Relaxed structures from a DFT study of the I2 stacking fault on (0001) in a random wurtzite Al0.833B0.167N alloy

They can include metastable forms and reference structures, such as a clean host or a free molecule. Learned potentials proposed many of the starting structures, and made any amorphous part.

The alloy (Al60B12N72), relaxed in r2SCAN:
144
Lattice="9.0592 -5.2303 0 0 10.4606 0 0 1.7434 14.6638" pbc="T T T"
Al 6.161 -1.704 0.173
Al 2.97 3.467 0.244
Al 4.531 6.118 0.229
B 9.057 -1.656 0.312
Al 4.604 0.85 0.276
B 7.655 0.796 0.314
Al 1.484 0.898 0.301
Al 6.122 3.436 0.298
Al 1.414 6.034 0.26
Al 7.546 6.135 0.276
Al 2.962 8.736 0.32
Al 9.019 3.485 0.361
N 7.604 0.897 1.956
N 0.064 3.434 1.973
N 6.014 -1.799 2.08
N 4.569 0.909 2.139
N 3.037 3.473 2.084
N 1.494 6.079 2.099
N 4.491 6.121 2.115
N 1.533 0.694 2.198
N 6.246 3.589 2.192
N 7.536 5.92 2.183
N 2.805 8.81 2.222
N 0 8.888 2.284
Al 7.586 -0.886 2.552
Al 4.49 -0.862 2.701
Al 0.006 1.673 2.679
Al 3.025 1.754 2.738
Al 6.13 1.77 2.686
Al 4.551 4.343 2.709
Al 6.029 6.921 2.736
Al 0.034 7.002 2.713
Al 2.942 6.981 2.747
Al 1.549 4.352 2.759
B 7.583 4.384 2.755
B 1.474 9.654 2.772
N 7.534 4.342 4.376
N 1.522 9.67 4.392
N 7.586 -0.89 4.467
N 0.006 1.779 4.546
N 4.508 -0.826 4.576
N 6.092 1.741 4.562
N 3.022 2.009 4.61
N 4.361 4.242 4.591
N 0.194 6.838 4.603
N 2.852 6.874 4.643
N 5.957 6.923 4.606
N 1.684 4.443 4.697
Al 0.037 8.699 5.02
Al 6.046 -1.739 5.126
Al 7.612 0.841 5.127
Al 1.564 0.968 5.136
Al 0.07 3.534 5.137
Al 5.991 3.505 5.127
Al 7.554 6.077 5.109
Al 2.974 8.706 5.096
Al 4.5 0.972 5.177
B 3.085 3.513 5.197
Al 4.417 5.993 5.192
B 1.562 6.076 5.188
N 1.506 6.099 6.812
N 3.166 3.43 6.948
N 0.003 8.739 6.921
N 6.037 -1.754 7.01
N 7.49 0.887 6.978
N 1.708 1.004 7.026
N 0.016 3.488 6.989
N 5.876 3.595 7.026
N 7.592 6.051 6.994
N 3.031 8.71 6.965
N 4.375 1.005 7.072
N 4.498 5.866 7.059
Al 9.046 1.727 7.543
Al 1.563 4.36 7.503
Al 3.019 6.937 7.541
Al 7.576 -0.861 7.609
Al 4.518 -0.817 7.573
Al 0.052 1.741 7.583
B 3.064 1.806 7.554
Al 5.99 1.813 7.6
B 4.507 4.314 7.553
Al 7.519 4.297 7.608
Al 6.024 6.897 7.564
Al 1.539 9.638 7.554
N 2.994 1.824 9.213
N 4.469 4.351 9.21
N 6.062 6.935 9.445
N 3.014 7.023 9.434
N 1.5 9.575 9.416
N 9.018 -3.529 9.465
N 4.598 -0.806 9.457
N 7.71 -0.784 9.49
N 8.908 1.641 9.487
N 6.194 1.818 9.485
N 7.557 4.066 9.511
N 1.307 4.53 9.452
Al 4.542 2.631 9.939
Al 3.014 0.063 9.968
B 8.977 0.057 9.975
B 7.543 2.484 10.002
Al 1.447 2.695 9.987
Al 6.024 5.123 9.989
Al 2.969 5.257 9.984
Al 1.435 7.815 10.042
Al 7.543 -2.576 10.084
Al 6.145 0.044 10.082
Al 9.02 5.147 10.053
Al 4.574 7.885 10.067
N 8.882 0.103 11.696
N 7.546 2.349 11.71
N 3.026 0.047 11.85
N 4.515 2.594 11.831
N 1.416 2.674 11.881
N 6.03 5.143 11.872
N 9.005 5.179 11.911
N 3.001 5.263 11.874
N 1.514 7.852 11.917
N 7.379 -2.523 11.984
N 6.252 0.001 11.996
N 4.722 7.977 11.98
B 7.575 0.827 12.081
Al 8.94 -1.609 12.522
Al 4.592 0.843 12.493
Al 1.464 0.885 12.483
Al 6.1 3.352 12.473
Al 8.977 3.387 12.516
Al 3.004 3.484 12.477
Al 1.399 6.086 12.471
Al 4.565 6.118 12.497
Al 7.504 6.11 12.499
Al 3.05 8.756 12.499
B 6.103 -1.792 12.558
N 6.055 -1.728 14.148
N 1.451 0.883 14.338
N 3.05 3.45 14.338
N 7.565 6.133 14.337
N 9.029 -1.504 14.425
N 4.537 0.838 14.355
N 6.253 3.333 14.38
N 8.887 3.408 14.415
N 1.339 5.988 14.358
N 4.549 6.059 14.359
N 2.955 8.708 14.357
N 7.766 0.977 14.547

The alloy (Al60B12N72), relaxed in r2SCAN:
144
Lattice="9.0592 -5.2303 0 0 10.4606 0 1.5099 -0.8717 14.6751" pbc="T T T"
Al 6.164 -1.711 0.18
Al 2.967 3.47 0.239
Al 4.529 6.109 0.223
Al 7.544 -4.326 0.276
B 9.051 -1.65 0.315
Al 4.605 0.848 0.271
B 7.655 0.798 0.319
Al 1.481 0.899 0.295
Al 6.128 3.436 0.297
Al 1.41 6.031 0.261
Al 2.961 8.728 0.315
Al 9.027 3.481 0.358
N 9.128 -1.794 1.975
N 7.609 0.908 1.964
N 6.011 -1.801 2.085
N 4.568 0.91 2.137
N 3.039 3.476 2.077
N 1.491 6.081 2.099
N 4.492 6.12 2.11
N 1.53 0.691 2.193
N 6.248 3.591 2.194
N 7.534 5.922 2.183
N 2.8 8.806 2.219
N 9.059 3.657 2.283
Al 7.585 -0.88 2.54
Al 9.066 -3.555 2.67
Al 4.484 -0.862 2.698
Al 3.022 1.755 2.727
Al 6.127 1.772 2.69
Al 9.094 1.773 2.723
Al 4.551 4.343 2.707
Al 6.027 6.922 2.736
Al 2.942 6.979 2.746
B 1.466 -0.811 2.768
Al 1.55 4.352 2.752
B 7.584 4.386 2.755
N 1.512 -0.795 4.39
N 7.535 4.348 4.384
N 9.067 -3.442 4.532
N 7.574 -0.88 4.46
N 4.492 -0.822 4.576
N 9.251 1.604 4.613
N 6.079 1.744 4.572
N 3.013 2.012 4.598
N 4.36 4.243 4.589
N 2.855 6.867 4.644
N 5.957 6.932 4.605
N 1.685 4.44 4.685
Al 9.093 3.464 5.033
Al 7.56 -4.365 5.101
Al 6.035 -1.726 5.122
Al 9.12 -1.686 5.12
Al 7.602 0.845 5.134
Al 1.556 0.966 5.121
Al 5.99 3.511 5.127
Al 2.961 8.702 5.096
Al 4.478 0.975 5.177
B 3.081 3.512 5.186
B 1.57 6.05 5.185
Al 4.426 5.993 5.19
N 1.52 6.056 6.802
N 3.16 3.418 6.938
N 9.054 3.493 6.942
N 7.614 -4.356 6.985
N 6.009 -1.723 7.008
N 9.057 -1.72 6.966
N 7.472 0.902 6.992
N 1.7 1.004 7.014
N 5.885 3.612 7.028
N 3 8.698 6.966
N 4.319 1.017 7.079
N 4.526 5.873 7.058
Al 9.075 1.683 7.528
B 3.009 1.837 7.525
Al 1.57 4.308 7.506
Al 3.018 6.912 7.519
Al 9.144 -3.448 7.579
Al 7.559 -0.852 7.609
Al 1.521 -0.825 7.576
Al 4.47 -0.808 7.574
Al 5.939 1.818 7.583
B 4.55 4.339 7.568
Al 7.526 4.356 7.584
Al 6.039 6.934 7.562
N 4.517 4.375 9.233
N 2.81 1.919 9.311
N 6.104 -3.45 9.45
N 4.501 -0.813 9.45
N 5.996 1.754 9.443
N 3.013 6.943 9.393
N 9.218 -3.397 9.464
N 7.703 -0.803 9.496
N 9.092 1.456 9.467
N 1.358 4.256 9.456
N 7.583 4.313 9.456
N 1.465 9.563 9.454
B 1.431 2.676 9.895
Al 4.524 -2.597 10.021
B 9.069 -0.132 9.975
Al 2.94 0.111 10.003
Al 7.582 2.511 10.043
Al 4.441 2.655 9.952
Al 2.963 5.175 9.978
Al 6.061 5.232 10.027
Al 1.487 7.767 10.032
Al 9.053 -5.181 10.088
Al 7.648 -2.586 10.071
Al 6.073 0.009 10.057
N 9.074 -0.262 11.699
N 1.338 2.717 11.679
N 4.548 -2.592 11.891
N 6.049 -0.026 11.924
N 2.913 0.085 11.898
N 7.577 2.523 11.915
N 4.49 2.663 11.857
N 3.045 5.225 11.868
N 1.476 7.802 11.897
N 7.769 -2.608 11.983
B 9.093 -1.789 12.03
N 6.225 5.337 11.96
N 8.891 5.323 11.987
Al 6.113 -1.787 12.525
Al 2.987 -1.72 12.486
Al 7.64 0.732 12.513
Al 4.514 0.881 12.488
Al 1.382 1.021 12.536
Al 2.901 3.475 12.467
Al 6.079 3.486 12.492
Al 9.039 3.499 12.516
Al 1.454 6.004 12.494
Al 4.566 6.117 12.507
B 7.612 6.032 12.554
N 7.559 -4.35 14.144
N 4.556 0.839 14.35
N 2.965 8.73 14.342
N 10.531 -4.115 14.439
N 6.051 -1.788 14.383
N 7.776 0.713 14.41
N 10.404 0.791 14.405
N 2.844 3.376 14.359
N 6.061 3.435 14.359
N 9.085 3.519 14.352
N 4.462 6.079 14.364
N 9.274 -1.637 14.592

The alloy (Al60B12N72), relaxed in r2SCAN:
144
Lattice="9.0592 -5.2303 0 0 10.4606 0 -1.5099 -0.8717 14.6187" pbc="T T T"
Al 6.142 -1.72 0.149
Al 4.529 6.109 0.248
Al 7.537 -4.33 0.289
Al 2.955 -1.739 0.339
B 7.624 0.849 0.264
Al 1.486 0.887 0.315
Al 4.602 0.856 0.292
B 0.019 3.528 0.268
Al 2.972 3.468 0.265
Al 6.121 3.454 0.315
Al 1.406 6.027 0.273
Al 9.015 3.486 0.38
N 7.595 0.864 1.91
N 0.031 3.449 1.927
N 6.028 -1.793 2.057
N 3.029 3.476 2.105
N 1.487 6.079 2.111
N 4.486 6.116 2.13
N 7.533 -4.544 2.19
N 2.798 -1.656 2.235
N 1.527 0.695 2.21
N 4.565 0.911 2.152
N 6.244 3.583 2.206
N -0.014 8.88 2.301
Al 7.577 -0.889 2.579
Al 6.026 -3.538 2.728
Al 4.487 -0.867 2.69
Al -0.002 1.682 2.669
Al 3.021 1.753 2.749
Al 6.131 1.759 2.684
Al 4.549 4.34 2.733
Al 0.02 6.991 2.715
B 1.477 -0.803 2.789
Al 1.533 4.352 2.762
B 7.576 4.382 2.768
Al 2.938 6.978 2.763
N 1.521 -0.781 4.402
N 7.526 4.35 4.386
N 7.577 -0.888 4.471
N 0.005 1.807 4.535
N 5.954 -3.533 4.59
N 4.499 -0.838 4.559
N 6.097 1.726 4.563
N 3.025 2 4.62
N 4.375 4.233 4.614
N 0.183 6.841 4.611
N 1.671 4.45 4.7
N 2.864 6.871 4.656
Al 0.032 8.711 5.011
Al 7.554 -4.363 5.094
Al 2.97 -1.753 5.113
Al 6.03 -1.743 5.117
Al 1.548 0.984 5.148
Al 6.002 3.483 5.148
Al 7.61 0.833 5.152
Al 4.496 0.949 5.171
B 3.121 3.485 5.227
Al 0.061 3.552 5.163
Al 4.435 5.99 5.211
B 1.581 6.062 5.192
N 1.544 6.093 6.797
N 3.196 3.409 6.93
N -0.006 8.768 6.905
N 7.591 -4.366 6.967
N 5.999 -1.756 6.982
N 3.012 -1.737 6.993
N 7.5 0.867 7.008
N 1.663 1.044 7.045
N -0.003 3.542 7.021
N 4.345 0.968 7.054
N 5.895 3.539 7.059
N 4.543 5.86 7.089
Al 1.619 4.344 7.476
Al 3.047 6.937 7.547
Al 0.026 6.973 7.476
Al 6.052 -3.527 7.598
Al 1.515 -0.786 7.56
Al 4.513 -0.829 7.615
Al 5.962 1.722 7.629
Al 0.001 1.807 7.625
B 3.052 1.785 7.553
B 4.556 4.29 7.575
Al 7.511 4.351 7.582
Al 7.499 -0.888 7.658
N 2.982 1.781 9.2
N 4.555 4.314 9.224
N 1.477 -0.794 9.429
N 1.539 4.416 9.385
N 0.024 6.951 9.364
N 3.1 7.037 9.433
N 6.197 -3.399 9.491
N 4.681 -0.801 9.515
N 6.049 1.46 9.524
N -0.217 1.91 9.531
N 7.514 4.313 9.458
N 7.379 -0.973 9.56
Al 4.536 2.546 9.939
Al 3.054 0.051 9.984
Al 7.534 2.519 10.023
Al 1.471 2.66 9.974
Al -0.048 5.195 10.013
Al 3.094 5.258 9.997
Al 6.013 5.259 10.019
Al 1.521 7.877 10.002
Al 4.647 -2.575 10.125
B 7.439 -2.552 10.061
B 6.034 -0.147 10.07
Al -0.084 0.077 10.057
N 7.369 -2.515 11.74
N 6.032 -0.25 11.752
N 4.53 2.563 11.825
N 3.023 -0.004 11.863
N -0.099 0.053 11.924
N 1.506 2.65 11.859
N 7.514 2.568 11.883
N 0.017 5.231 11.889
N 5.861 5.323 11.927
N 3.221 5.354 11.92
N 1.52 7.873 11.868
N 4.707 -2.672 12.037
B 6.096 -1.768 12.363
Al -0.099 3.463 12.44
Al 7.421 -4.237 12.497
Al 3.076 -1.773 12.491
Al 4.602 0.776 12.453
Al 7.48 0.782 12.479
Al 1.496 0.875 12.474
Al 3.065 3.517 12.464
Al 6.007 3.509 12.458
Al 1.556 6.119 12.472
B 4.589 6.106 12.51
Al -0.038 8.719 12.479
N 4.537 6.1 14.124
N 3.01 -1.772 14.35
N 6.226 -1.654 14.252
N 1.537 0.839 14.328
N -0.172 3.363 14.325
N 3.038 3.441 14.329
N 6.058 3.519 14.299
N 1.444 6.076 14.332
N -0.061 8.717 14.327
N 7.518 -4.134 14.395
N 4.742 0.742 14.354
N 7.374 0.798 14.376

The alloy (Al60B12N72), relaxed in r2SCAN:
144
Lattice="9.0592 -5.2303 0 0 10.4606 0 1.5099 0.8717 14.6877" pbc="T T T"
N 7.735 -0.775 0.01
Al 6.137 -1.709 0.187
B 9.039 -1.656 0.312
B 7.646 0.796 0.342
Al 1.456 0.896 0.285
Al 4.584 0.85 0.272
Al 6.117 3.437 0.297
Al 2.953 3.456 0.256
Al 1.404 6.029 0.291
Al 4.499 6.089 0.262
Al 7.53 6.135 0.255
Al 2.962 8.73 0.298
Al 9.019 3.491 0.371
N 9.144 -1.815 1.971
N 7.601 0.926 1.97
N 5.981 -1.818 2.078
N 4.559 0.9 2.137
N 3.043 3.464 2.093
N 1.491 6.076 2.12
N 4.482 6.108 2.131
N 1.527 0.688 2.185
N 6.244 3.595 2.191
N 7.526 5.925 2.17
N 2.8 8.804 2.208
N 9.058 3.667 2.288
Al 7.581 -0.889 2.474
Al 9.065 -3.563 2.673
Al 4.477 -0.869 2.706
Al 3.017 1.743 2.744
Al 6.118 1.774 2.687
Al 9.091 1.781 2.723
Al 4.552 4.332 2.728
Al 6.021 6.915 2.745
Al 1.552 4.344 2.765
B 7.578 4.39 2.754
Al 2.938 6.982 2.761
B 1.468 9.657 2.766
N 7.578 -0.888 4.413
N 7.534 4.356 4.383
N 1.526 9.676 4.396
N 9.076 -3.447 4.531
N 4.5 -0.834 4.577
N 9.257 1.621 4.608
N 6.087 1.743 4.559
N 3.029 1.999 4.622
N 4.378 4.234 4.611
N 5.956 6.925 4.611
N 1.69 4.446 4.693
N 2.86 6.872 4.655
Al 9.097 3.483 5.027
Al 6.053 -1.729 5.114
Al 9.117 -1.683 5.099
Al 7.613 0.832 5.099
Al 6.01 3.498 5.147
Al 7.566 6.103 5.106
Al 2.969 8.703 5.11
Al 1.56 0.976 5.156
Al 4.507 0.958 5.182
B 3.113 3.495 5.214
Al 4.426 5.989 5.208
B 1.564 6.065 5.187
N 1.502 6.081 6.802
N 9.063 -1.697 6.935
N 7.5 0.887 6.942
N 3.205 3.411 6.948
N 9.054 3.542 6.933
N 6.042 -1.733 7
N 7.617 6.134 6.983
N 3.012 8.697 6.983
N 1.702 1.028 7.061
N 4.393 0.972 7.077
N 5.917 3.581 7.061
N 4.515 5.86 7.082
Al 9.041 1.74 7.498
Al 1.58 4.317 7.464
Al 2.998 6.905 7.53
Al 9.118 -3.384 7.613
Al 4.51 -0.853 7.59
Al 7.583 -0.838 7.617
B 3.103 1.768 7.578
Al 6.018 1.771 7.61
B 4.548 4.285 7.577
Al 7.53 4.406 7.603
Al 6.03 6.93 7.561
Al 1.536 9.659 7.574
N 3.083 1.742 9.206
N 4.539 4.286 9.214
N 8.895 1.672 9.419
N 1.373 4.285 9.376
N 2.928 6.923 9.408
N 6.02 6.989 9.427
N 1.484 9.631 9.434
N 9.042 -3.19 9.511
N 4.566 -0.926 9.467
N 7.707 -0.75 9.51
N 6.265 1.604 9.496
N 7.567 4.457 9.474
Al 2.99 3.469 9.9
Al 4.498 6.044 9.946
B 9.073 -1.611 10.021
Al 4.592 0.847 9.973
B 7.628 0.83 9.966
Al 1.514 0.983 9.97
Al 6.086 3.445 9.99
Al 9.033 3.476 10.025
Al 1.397 6.04 9.977
Al 2.994 8.691 10.027
Al 6.151 -1.736 10.056
Al 7.567 6.242 10.076
N 9.098 -1.467 11.625
N 7.725 0.76 11.702
N 3.028 3.454 11.794
B 9.04 -0.016 11.927
N 4.578 0.803 11.852
N 1.497 0.968 11.86
N 6.085 3.441 11.882
N 9.041 3.537 11.889
N 1.281 6.012 11.884
N 4.451 6.032 11.863
N 2.965 8.662 11.91
N 6.169 -1.903 11.973
N 7.502 6.315 11.988
Al 1.406 2.767 12.449
Al 6.149 -0.077 12.455
Al 2.991 0 12.476
Al 7.628 2.518 12.498
Al 4.53 2.572 12.465
Al 2.888 5.166 12.49
Al 6.015 5.206 12.499
Al 9.051 5.308 12.497
Al 4.497 7.789 12.499
B 7.261 7.698 12.603
Al 1.408 7.797 12.564
N 7.518 -2.613 14.124
N 2.957 0.005 14.339
N 6.054 -0.025 14.329
N 4.532 2.575 14.34
N 9.075 5.261 14.342
N 10.502 -2.379 14.403
N 7.736 2.464 14.412
N 2.841 5.128 14.384
N 6.042 5.175 14.371
N 4.456 7.812 14.37
N 10.403 2.539 14.461

The alloy (Al60B12N72), relaxed in r2SCAN:
144
Lattice="9.0592 -5.2303 0 0 10.4606 0 -1.5099 0.8717 14.6268" pbc="T T T"
Al 6.128 -1.719 0.187
Al 2.971 3.47 0.248
Al 7.544 -4.318 0.279
Al 1.505 0.882 0.314
Al 4.583 0.864 0.286
B 7.61 0.859 0.255
B 0.032 3.516 0.252
Al 6.125 3.475 0.328
Al 1.396 6.026 0.279
Al 4.53 6.108 0.264
Al 2.957 8.717 0.349
Al -0.035 8.725 0.368
N 7.592 0.869 1.902
N 0.029 3.445 1.912
N 6.02 -1.792 2.073
N 4.552 0.912 2.148
N 3.027 3.469 2.091
N 1.48 6.075 2.111
N 4.485 6.115 2.144
N 1.535 0.692 2.207
N 6.246 3.595 2.214
N 7.532 5.924 2.189
N 2.796 8.8 2.246
N -0.011 8.886 2.293
Al 7.579 -0.884 2.567
Al 4.481 -0.863 2.702
Al 0.003 1.678 2.662
Al 6.126 1.764 2.67
Al 4.544 4.337 2.735
Al 6.026 6.923 2.742
Al 0.016 6.996 2.708
B 1.471 -0.808 2.791
Al 3.017 1.754 2.76
Al 1.532 4.347 2.751
B 7.58 4.387 2.77
Al 2.93 6.971 2.768
N 1.514 -0.789 4.408
N 7.535 4.353 4.394
N 7.579 -0.885 4.45
N 6.097 1.735 4.55
N 0.018 1.797 4.526
N 4.501 -0.836 4.572
N 3.023 2.001 4.63
N 4.367 4.232 4.615
N 0.183 6.837 4.599
N 5.953 6.933 4.606
N 1.675 4.443 4.688
N 2.846 6.86 4.66
Al 0.033 8.695 5.036
Al 7.562 -4.355 5.098
Al 6.044 -1.73 5.133
Al 7.611 0.836 5.135
Al 0.061 3.548 5.132
Al 6.002 3.493 5.144
Al 2.965 8.696 5.102
Al 1.556 0.971 5.161
Al 4.506 0.958 5.173
B 3.102 3.495 5.221
Al 4.423 5.991 5.207
B 1.55 6.053 5.191
N 1.482 6.065 6.818
N -0.011 8.739 6.94
N 7.607 -4.334 6.972
N 6.031 -1.727 7.004
N 7.487 0.875 6.972
N 3.186 3.415 6.959
N -0.01 3.529 6.962
N 3.007 8.684 6.969
N 1.699 1.006 7.068
N 4.381 0.976 7.058
N 5.898 3.578 7.056
N 4.514 5.868 7.077
Al 1.563 4.308 7.509
Al 2.985 6.897 7.529
Al 1.531 -0.837 7.578
Al 4.49 -0.844 7.577
Al 0.056 1.825 7.6
B 3.108 1.764 7.58
Al 5.996 1.768 7.614
B 4.538 4.309 7.578
Al 7.524 4.389 7.577
Al -0.037 6.944 7.557
Al 6.027 6.942 7.569
Al 7.564 -0.85 7.668
N 3.096 1.738 9.22
N 4.525 4.332 9.215
N 6.038 -3.43 9.435
N 4.523 -0.894 9.434
N 1.351 4.249 9.438
N 7.568 4.422 9.43
N 2.908 6.908 9.4
N 1.485 9.568 9.442
N 6.221 1.613 9.486
N 0.003 1.987 9.477
N -0.203 6.851 9.496
N 7.67 -0.787 9.569
Al 1.535 0.924 9.93
Al 3.008 3.47 9.905
Al 7.578 -4.261 10.026
Al 4.601 0.845 10.023
B 0.007 3.531 10.037
Al 6.058 3.468 9.952
Al 1.385 6.015 10.036
Al 4.51 6.118 9.963
Al -0.047 8.663 10.029
Al 3.023 8.663 10.042
Al 6.061 -1.681 10.107
B 7.527 0.801 10.056
N -0.009 3.484 11.661
N 1.593 0.836 11.81
N 7.362 0.76 11.755
N 3.095 3.476 11.808
N 6.023 3.551 11.821
N 7.571 -4.274 11.892
N 4.701 0.775 11.949
N 1.457 6.057 11.906
N 4.541 6.325 11.887
N 3.169 8.6 11.942
N -0.018 8.672 11.899
N 5.893 -1.615 12.015
B 6.023 0.001 12.44
Al 1.52 2.617 12.375
Al -0.119 5.188 12.407
Al 6.038 5.317 12.449
B 4.516 -2.558 12.487
Al 7.506 -2.504 12.485
Al 3.101 -0.064 12.483
Al 0.014 0.003 12.452
Al 4.605 2.574 12.498
Al 7.468 2.552 12.457
Al 3.058 5.263 12.452
Al 1.53 7.813 12.497
N 4.529 -2.605 14.124
N 6.186 0.099 14.249
N 3.008 -0.028 14.35
N 1.527 2.594 14.261
N -0.178 5.113 14.309
N 3.043 5.188 14.328
N 6.065 5.272 14.3
N -0.041 10.463 14.313
N 7.552 -2.401 14.394
N 4.718 2.514 14.392
N 7.375 2.544 14.368
N 1.441 7.814 14.357

The alloy (Al60B12N72), relaxed in r2SCAN:
144
Lattice="9.0592 -5.2303 0 0 10.4606 0 0 -1.7434 14.6243" pbc="T T T"
Al 6.132 -1.724 0.19
B 7.61 0.867 0.247
Al 7.531 -4.331 0.271
Al 2.955 -1.745 0.345
Al 1.501 0.876 0.333
Al 4.598 0.855 0.29
B 0.028 3.523 0.256
Al 2.965 3.469 0.259
Al 6.111 3.474 0.319
Al 1.391 6.039 0.273
Al 4.519 6.115 0.261
Al 9.01 3.492 0.367
N 7.592 0.873 1.896
N 0.029 3.452 1.914
N 6.025 -1.792 2.076
N 3.025 3.471 2.1
N 1.479 6.085 2.107
N 4.48 6.12 2.142
N 7.526 -4.543 2.18
N 2.799 -1.659 2.246
N 1.535 0.69 2.22
N 4.561 0.908 2.152
N 6.24 3.594 2.206
N 9.041 3.655 2.292
Al 7.579 -0.88 2.57
Al 9.057 -3.551 2.653
Al 6.024 -3.538 2.74
Al 4.485 -0.865 2.707
Al 6.128 1.766 2.674
Al 4.542 4.341 2.734
Al 1.53 4.354 2.75
Al 0.014 6.998 2.71
B 1.475 -0.807 2.795
Al 3.022 1.753 2.76
B 7.576 4.386 2.766
Al 2.928 6.975 2.772
N 1.518 -0.79 4.411
N 7.532 4.355 4.386
N 7.58 -0.881 4.454
N 0.013 1.8 4.517
N 5.951 -3.527 4.604
N 4.503 -0.836 4.579
N 6.097 1.738 4.552
N 3.026 2 4.631
N 4.367 4.233 4.614
N 0.184 6.839 4.602
N 1.676 4.445 4.688
N 2.847 6.861 4.664
Al 0.029 8.701 5.029
Al 7.561 -4.355 5.092
Al 2.969 -1.766 5.112
Al 6.047 -1.731 5.136
Al 7.61 0.84 5.138
Al 0.062 3.548 5.132
Al 6.003 3.497 5.143
Al 1.552 0.977 5.152
Al 4.508 0.96 5.183
B 3.099 3.496 5.219
B 1.555 6.05 5.194
Al 4.423 5.989 5.208
N 1.489 6.063 6.825
N 9.047 3.524 6.929
N 7.606 -4.335 6.961
N 3.019 -1.78 6.984
N 6.043 -1.732 7.009
N 9.052 -1.707 6.963
N 7.49 0.885 6.976
N 3.182 3.415 6.958
N 1.69 1.017 7.056
N 4.386 0.977 7.074
N 5.901 3.583 7.051
N 4.513 5.857 7.076
Al 9.035 1.732 7.537
Al 1.556 4.305 7.524
Al 2.998 6.887 7.542
Al 6.028 -3.533 7.564
Al 1.534 -0.822 7.555
Al 4.51 -0.848 7.589
Al 0.038 1.821 7.612
B 3.092 1.766 7.578
Al 6.004 1.787 7.625
B 4.53 4.287 7.573
Al 7.523 4.399 7.586
Al 7.576 -0.84 7.661
N 3.066 1.734 9.204
N 4.507 4.287 9.206
N 6.024 -3.465 9.422
N 1.5 -0.869 9.405
N 7.57 4.447 9.445
N 2.944 6.885 9.421
N 9.011 -3.249 9.502
N 4.577 -0.903 9.457
N 6.24 1.66 9.504
N 8.897 1.668 9.457
N 1.318 4.238 9.47
N 7.7 -0.772 9.557
Al 1.504 0.931 9.938
Al 2.969 3.451 9.917
Al 3.026 -1.788 9.994
Al 4.592 0.869 9.978
B 7.598 0.882 10.048
Al 6.063 3.513 9.99
Al 9.039 3.481 10.016
Al 1.391 6.019 10.03
Al 4.536 6.031 9.963
Al 7.532 -4.262 10.117
Al 6.143 -1.729 10.072
B 8.997 -1.716 10.051
N 7.553 0.92 11.667
N 8.881 -1.844 11.755
N 1.512 0.855 11.813
N 2.986 3.445 11.818
N 3.079 -1.812 11.862
N 4.581 0.869 11.866
N 6.044 3.728 11.89
N 4.68 5.972 11.893
N 1.478 6.051 11.894
N 0.011 8.785 11.883
N 7.409 -4.231 12.021
N 6.227 -1.85 11.976
Al 8.968 -0.061 12.426
Al 3.037 -0.029 12.44
Al 1.406 2.594 12.416
Al 7.537 2.676 12.408
Al 9.005 -5.137 12.515
Al 4.616 -2.698 12.479
B 7.54 -2.614 12.465
Al 6.131 -0.032 12.462
Al 4.559 2.658 12.454
Al 3.039 5.197 12.457
B 6.021 5.28 12.478
Al 1.501 7.831 12.472
N 6.03 5.241 14.117
N 7.704 -2.522 14.246
N 4.523 -2.653 14.349
N 8.874 -0.065 14.346
N 3.043 -0.034 14.311
N 1.336 2.514 14.318
N 4.537 2.583 14.327
N 7.56 2.64 14.267
N 2.946 5.2 14.327
N 1.455 7.844 14.327
N 9.051 -5.026 14.416
N 6.236 -0.096 14.367
